Relaxed structures: Cmcm Sr2Ta2O7(010) on Fd-3m Si(100)

4 cells of Sr2Ta2O7(010) on 6 of Si(100), with [001] along [001]; the film is strained by +3.0% and −4.5% in the plane and +0.8% along its normal. The learned potential PET-MAD placed the film on the substrate, for up to three pairs of terminations. DFT then relaxed up to 6 Å on each side of the interface, with the rest of the substrate held and the rest of the film rigid, and the same atoms of each slab alone.

The interface (12 H, 112 O, 102 Si, 32 Sr and 32 Ta atoms), relaxed in r2SCAN+rVV10:
290
Lattice="3.8403 3.8403 0 -11.5209 11.5209 0 0 0 64" pbc="T T F"
H -1.918 5.5 7.129
H 1.923 5.5 7.129
H -5.758 9.34 7.129
H -1.918 9.34 7.129
H -9.598 13.18 7.129
H -5.758 13.18 7.129
H -1.926 3.691 8.278
H 1.915 3.691 8.278
H -5.766 7.531 8.278
H -1.926 7.531 8.278
H -9.606 11.371 8.278
H -5.766 11.371 8.278
Si -1.92 2.223 8.502
Si 1.92 2.223 8.502
Si -5.761 6.063 8.502
Si -1.92 6.063 8.502
Si -9.601 9.904 8.502
Si -5.761 9.904 8.502
Si -0.001 1.895 9.793
Si -3.842 5.736 9.793
Si -0.001 5.736 9.793
Si -7.682 9.576 9.793
Si -3.842 9.576 9.793
Si -7.682 13.416 9.793
Si 0 3.818 11.15
Si -3.84 7.658 11.15
Si 0 7.658 11.15
Si -7.68 11.498 11.15
Si -3.84 11.498 11.15
Si -7.68 15.339 11.15
Si -1.92 3.842 12.506
Si 1.92 3.842 12.506
Si -5.761 7.683 12.506
Si -1.92 7.683 12.506
Si -9.601 11.523 12.506
Si -5.761 11.523 12.506
Si -1.92 1.92 13.861
Si 1.92 1.92 13.861
Si -5.76 5.76 13.861
Si -1.92 5.76 13.861
Si -9.601 9.601 13.861
Si -5.76 9.601 13.861
Si 0 1.92 15.218
Si -3.84 5.76 15.218
Si 0 5.76 15.218
Si -7.681 9.601 15.218
Si -3.84 9.601 15.218
Si -7.681 13.441 15.218
Si 0 0 16.576
Si -3.84 3.84 16.576
Si 0 3.84 16.576
Si -7.681 7.681 16.576
Si -3.84 7.681 16.576
Si -7.681 11.521 16.576
Si -1.92 3.84 17.934
Si 1.92 3.84 17.934
Si -5.76 7.681 17.934
Si -1.92 7.681 17.934
Si -9.601 11.521 17.934
Si -5.76 11.521 17.934
Si -1.92 1.92 19.292
Si 1.92 1.92 19.292
Si -5.76 5.76 19.292
Si -1.92 5.76 19.292
Si -9.601 9.601 19.292
Si -5.76 9.601 19.292
Si 0 1.92 20.649
Si -3.84 5.76 20.649
Si 0 5.76 20.649
Si -7.681 9.601 20.649
Si -3.84 9.601 20.649
Si -7.681 13.441 20.649
Si 0 0 22.007
Si -3.84 3.84 22.007
Si 0 3.84 22.007
Si -7.681 7.681 22.007
Si -3.84 7.681 22.007
Si -7.681 11.521 22.007
Si -1.92 3.84 23.365
Si 1.92 3.84 23.365
Si -5.76 7.681 23.365
Si -1.92 7.681 23.365
Si -9.601 11.521 23.365
Si -5.76 11.521 23.365
Si -1.92 1.92 24.723
Si 1.92 1.92 24.723
Si -5.76 5.76 24.723
Si -1.92 5.76 24.723
Si -9.601 9.601 24.723
Si -5.76 9.601 24.723
Si -0.001 5.76 26.038
Si -3.846 9.64 26.028
Si -7.674 13.4 26.03
Si 0.005 1.934 26.134
Si -3.845 5.743 26.137
Si -7.682 9.602 26.126
Si -3.869 7.766 27.383
Si -7.647 15.275 27.382
Si 0.005 3.931 27.479
Si -0.004 7.585 27.484
Si -3.918 11.484 27.465
Si -7.612 11.556 27.471
Si -5.8 7.709 28.713
Si -9.567 11.506 28.729
Si 1.983 3.806 28.77
Si -1.982 7.713 28.781
Si -1.917 3.831 28.926
Si -5.764 11.517 29.001
Si -0.921 1.845 29.983
Si 1.456 1.868 29.99
Si -5.278 5.833 29.962
Si -2.909 5.808 29.982
Si -6.426 9.499 30.159
Si -8.961 9.696 30.155
Sr 0.002 5.781 31.394
O -1.323 1.701 31.646
O -2.528 5.905 31.653
O -5.753 9.22 31.699
O -9.641 9.958 31.695
Sr -3.047 8.511 32.308
O -3.62 10.882 32.306
O -7.944 12.139 32.319
O 0.586 3.684 32.389
O -0.702 7.848 32.377
Sr 2.93 2.981 32.473
Sr -5.784 11.508 33.136
Ta -6.321 8.08 33.248
Ta -9.098 11.099 33.238
Ta -0.493 2.523 33.278
Ta -3.444 5.145 33.273
O -4.783 6.767 33.309
O -10.6 12.432 33.312
O -1.99 3.784 33.464
O -7.708 9.582 33.598
O 2.354 5.089 34.645
O -5.104 9.258 34.557
O -6.487 13.766 34.555
O -2.391 6.327 34.669
O 0.283 3.139 35.002
O -4.209 4.51 34.993
O -6.99 7.362 34.991
O -8.417 11.797 34.993
Sr 0.892 0.95 36.13
Ta 1.402 4.306 36.103
Sr -4.79 6.689 36.139
Ta -1.462 7.176 36.098
Ta -4.305 10.048 36.114
O -5.785 11.508 36.127
Ta -7.268 12.951 36.115
Sr -1.958 3.836 36.155
O -0.018 5.746 36.212
Sr -7.705 9.581 36.172
O 2.841 2.847 36.255
O -2.905 8.623 36.25
O 0.454 3.335 37.577
O 2.369 5.261 37.58
O -2.426 6.216 37.577
O -0.511 8.141 37.58
O -5.306 9.096 37.577
O -3.391 11.021 37.58
O -8.187 11.976 37.577
O -6.272 13.901 37.58
O 0.931 0.939 38.889
O -1.949 3.819 38.889
O -4.829 6.699 38.889
O -7.709 9.58 38.889
Ta -0.509 2.38 39.066
Sr 2.851 2.861 39.106
Ta -3.389 5.26 39.066
Sr -0.03 5.741 39.106
Ta -6.269 8.14 39.066
Sr -2.91 8.621 39.106
Ta -9.149 11.021 39.066
Sr -5.79 11.501 39.106
O 0.488 3.396 40.306
O 2.34 5.204 40.309
O -2.392 6.276 40.306
O -0.54 8.084 40.309
O -5.272 9.156 40.306
O -3.42 10.964 40.309
O -8.152 12.037 40.306
O -6.3 13.844 40.309
O 2.852 2.861 41.741
O -0.028 5.741 41.741
O -2.908 8.621 41.741
O -5.788 11.501 41.741
Ta 1.409 4.304 41.98
Ta -1.472 7.184 41.98
Ta -4.352 10.064 41.98
Ta -7.232 12.945 41.98
O 0.471 3.349 43.257
O 2.35 5.254 43.258
O -2.409 6.229 43.257
O -0.531 8.134 43.258
O -5.29 9.109 43.257
O -3.411 11.014 43.258
O -8.17 11.989 43.257
O -6.291 13.895 43.258
Sr 0.93 0.942 43.408
Sr -1.95 3.822 43.408
Sr -4.83 6.702 43.408
Sr -7.71 9.583 43.408
Sr 1.41 4.3 45.442
Sr -1.47 7.18 45.442
Sr -4.35 10.06 45.442
Sr -7.231 12.941 45.442
O 1.871 1.892 45.598
O -1.01 4.772 45.598
O 0.952 6.708 45.596
O -3.89 7.653 45.598
O -1.928 9.588 45.596
O -6.77 10.533 45.598
O -4.808 12.468 45.596
O -7.689 15.349 45.596
Ta 0.929 0.939 46.875
Ta -1.951 3.819 46.875
Ta -4.831 6.7 46.875
Ta -7.711 9.58 46.875
O -0.508 2.38 47.115
O -3.389 5.26 47.115
O -6.269 8.14 47.115
O -9.149 11.021 47.115
O 0.01 0.034 48.55
O -2.87 2.914 48.55
O -1.022 4.726 48.547
O -5.75 5.795 48.55
O -3.902 7.606 48.547
O -8.63 8.675 48.55
O -6.782 10.486 48.547
O -9.663 13.366 48.547
Sr -0.509 2.38 49.749
Sr -3.389 5.261 49.749
Sr -6.269 8.141 49.749
Sr -9.15 11.021 49.749
Ta 2.851 2.861 49.79
Ta -0.03 5.741 49.79
Ta -2.91 8.621 49.79
Ta -5.79 11.502 49.79
O 1.413 4.3 49.969
O -1.468 7.18 49.969
O -4.348 10.06 49.969
O -7.228 12.941 49.969
O 1.894 1.895 51.277
O 3.809 3.82 51.28
O -0.986 4.776 51.277
O 0.929 6.701 51.28
O -3.866 7.656 51.277
O -1.951 9.581 51.28
O -6.746 10.536 51.277
O -4.831 12.461 51.28
O -0.509 2.379 52.588
O -3.389 5.259 52.588
O -6.269 8.139 52.588
O -9.149 11.02 52.588
Ta -1.936 3.81 52.762
Sr 1.42 4.296 52.819
Ta -4.816 6.69 52.762
Sr -1.46 7.176 52.819
Ta -7.697 9.57 52.762
Sr -4.34 10.056 52.819
Ta -10.577 12.45 52.762
Sr -7.22 12.936 52.819
O 1.935 1.943 54.006
O 3.777 3.783 54.016
O -0.945 4.823 54.006
O 0.896 6.663 54.016
O -3.825 7.704 54.006
O -1.984 9.544 54.016
O -6.706 10.584 54.006
O -4.864 12.424 54.016
O 1.413 4.3 55.454
O -1.468 7.181 55.454
O -4.348 10.061 55.454
O -7.228 12.941 55.454
Ta 2.853 2.857 55.744
Ta -0.027 5.737 55.744
Ta -2.907 8.618 55.744
Ta -5.787 11.498 55.744
Sr -0.512 2.378 56.481
Sr -3.393 5.258 56.481
Sr -6.273 8.138 56.481
Sr -9.153 11.019 56.481
O 0.002 0.008 56.901
O 1.854 1.86 56.887
O -2.878 2.888 56.901
O -1.026 4.741 56.887
O -5.759 5.769 56.901
O -3.907 7.621 56.887
O -8.639 8.649 56.901
O -6.787 10.501 56.887

The strained slab of Cmcm Sr2Ta2O7(010) alone (112 O, 32 Sr and 32 Ta atoms), relaxed in r2SCAN+rVV10:
176
Lattice="3.8403 3.8403 0 -11.5209 11.5209 0 0 0 38.4" pbc="T T F"
O 0.308 3.241 6.671
O -2.533 6.083 6.672
O -5.452 9.003 6.673
O -8.292 11.842 6.672
O 2.209 5.075 6.934
O -0.699 7.983 6.934
O -3.551 10.836 6.932
O -6.46 13.744 6.934
Sr 2.682 2.695 7.061
Sr -3.078 8.457 7.065
Sr -0.164 5.61 7.189
Sr -5.924 11.371 7.198
Ta -0.584 2.311 7.955
Ta -3.467 5.193 7.955
Ta -6.346 8.071 7.955
Ta -9.227 10.953 7.955
O 0.94 0.952 8.239
O -2.005 3.768 8.245
O -4.822 6.711 8.239
O -7.767 9.526 8.246
O 0.447 3.389 9.571
O -2.383 6.219 9.571
O -5.314 9.15 9.571
O -8.142 11.979 9.57
O -1.352 1.51 9.775
O -4.256 4.414 9.776
O -7.113 7.271 9.775
O -10.017 10.176 9.776
Sr 0.93 0.934 10.888
Sr -1.949 3.815 10.883
Ta 1.414 4.288 10.911
Sr -4.83 6.694 10.888
Ta -1.465 7.168 10.912
Sr -7.71 9.575 10.883
Ta -4.346 10.049 10.912
Ta -7.226 12.928 10.912
O 2.83 2.836 11.069
O -0.029 5.738 11.078
O -2.93 8.597 11.069
O -5.788 11.499 11.078
O 0.456 3.33 12.406
O 2.371 5.255 12.409
O -2.424 6.21 12.406
O -0.509 8.136 12.409
O -5.305 9.091 12.406
O -3.39 11.016 12.409
O -8.185 11.971 12.406
O -6.27 13.896 12.409
O 0.933 0.934 13.717
O -1.947 3.814 13.717
O -4.827 6.694 13.717
O -7.708 9.574 13.717
Ta -0.507 2.375 13.895
Sr 2.853 2.855 13.935
Ta -3.387 5.255 13.895
Sr -0.028 5.736 13.935
Ta -6.267 8.135 13.895
Sr -2.908 8.616 13.935
Ta -9.148 11.015 13.895
Sr -5.788 11.496 13.935
O 0.49 3.391 15.135
O 2.342 5.198 15.138
O -2.39 6.271 15.135
O -0.538 8.079 15.138
O -5.27 9.151 15.135
O -3.418 10.959 15.138
O -8.151 12.031 15.135
O -6.298 13.839 15.138
O 2.854 2.856 16.57
O -0.026 5.736 16.57
O -2.906 8.616 16.57
O -5.787 11.496 16.57
Ta 1.41 4.299 16.808
Ta -1.47 7.179 16.808
Ta -4.35 10.059 16.808
Ta -7.23 12.94 16.808
O 0.473 3.343 18.085
O 2.352 5.249 18.087
O -2.408 6.224 18.085
O -0.529 8.129 18.087
O -5.288 9.104 18.085
O -3.409 11.009 18.087
O -8.168 11.984 18.085
O -6.289 13.89 18.087
Sr 0.932 0.937 18.237
Sr -1.948 3.817 18.237
Sr -4.828 6.697 18.237
Sr -7.709 9.577 18.237
Sr 1.412 4.295 20.271
Sr -1.468 7.175 20.271
Sr -4.349 10.055 20.271
Sr -7.229 12.936 20.271
O 1.872 1.887 20.427
O -1.008 4.767 20.427
O 0.954 6.703 20.425
O -3.888 7.647 20.427
O -1.926 9.583 20.425
O -6.768 10.528 20.427
O -4.807 12.463 20.425
O -7.687 15.343 20.425
Ta 0.931 0.934 21.704
Ta -1.949 3.814 21.704
Ta -4.829 6.694 21.704
Ta -7.709 9.575 21.704
O -0.507 2.375 21.944
O -3.387 5.255 21.944
O -6.267 8.135 21.944
O -9.147 11.016 21.944
O 0.012 0.029 23.378
O -2.868 2.909 23.378
O -1.02 4.72 23.376
O -5.748 5.789 23.378
O -3.9 7.601 23.376
O -8.629 8.67 23.378
O -6.781 10.481 23.376
O -9.661 13.361 23.376
Sr -0.507 2.375 24.578
Ta 2.853 2.856 24.619
Sr -3.388 5.256 24.578
Ta -0.028 5.736 24.619
Sr -6.268 8.136 24.578
Ta -2.908 8.616 24.619
Sr -9.148 11.016 24.578
Ta -5.788 11.496 24.619
O 1.414 4.295 24.797
O -1.466 7.175 24.797
O -4.346 10.055 24.797
O -7.226 12.935 24.797
O 3.811 3.815 26.109
O -0.984 4.77 26.106
O 0.931 6.695 26.109
O -3.864 7.651 26.106
O -1.949 9.576 26.109
O -6.745 10.531 26.106
O -4.83 12.456 26.109
O -9.625 13.411 26.106
O -0.507 2.374 27.417
O -3.387 5.254 27.417
O -6.267 8.134 27.417
O -9.148 11.015 27.417
Ta -1.934 3.804 27.591
Sr 1.422 4.29 27.648
Ta -4.815 6.685 27.591
Sr -1.458 7.171 27.648
Ta -7.695 9.565 27.591
Sr -4.338 10.051 27.648
Ta -10.575 12.445 27.591
Sr -7.218 12.931 27.648
O 1.937 1.938 28.835
O 3.778 3.778 28.845
O -0.943 4.818 28.835
O 0.898 6.658 28.845
O -3.824 7.698 28.835
O -1.982 9.538 28.845
O -6.704 10.579 28.835
O -4.862 12.419 28.845
O 1.415 4.295 30.283
O -1.466 7.175 30.283
O -4.346 10.056 30.283
O -7.226 12.936 30.283
Ta -0.025 5.732 30.573
Ta -2.905 8.613 30.573
Ta -5.786 11.493 30.573
Ta -8.666 14.373 30.573
Sr -0.511 2.373 31.31
Sr -3.391 5.253 31.31
Sr -6.271 8.133 31.31
Sr -9.151 11.013 31.31
O 0.004 0.003 31.73
O 1.856 1.855 31.716
O -2.877 2.883 31.73
O -1.025 4.735 31.716
O -5.757 5.763 31.73
O -3.905 7.616 31.716
O -8.637 8.643 31.73
O -6.785 10.496 31.716
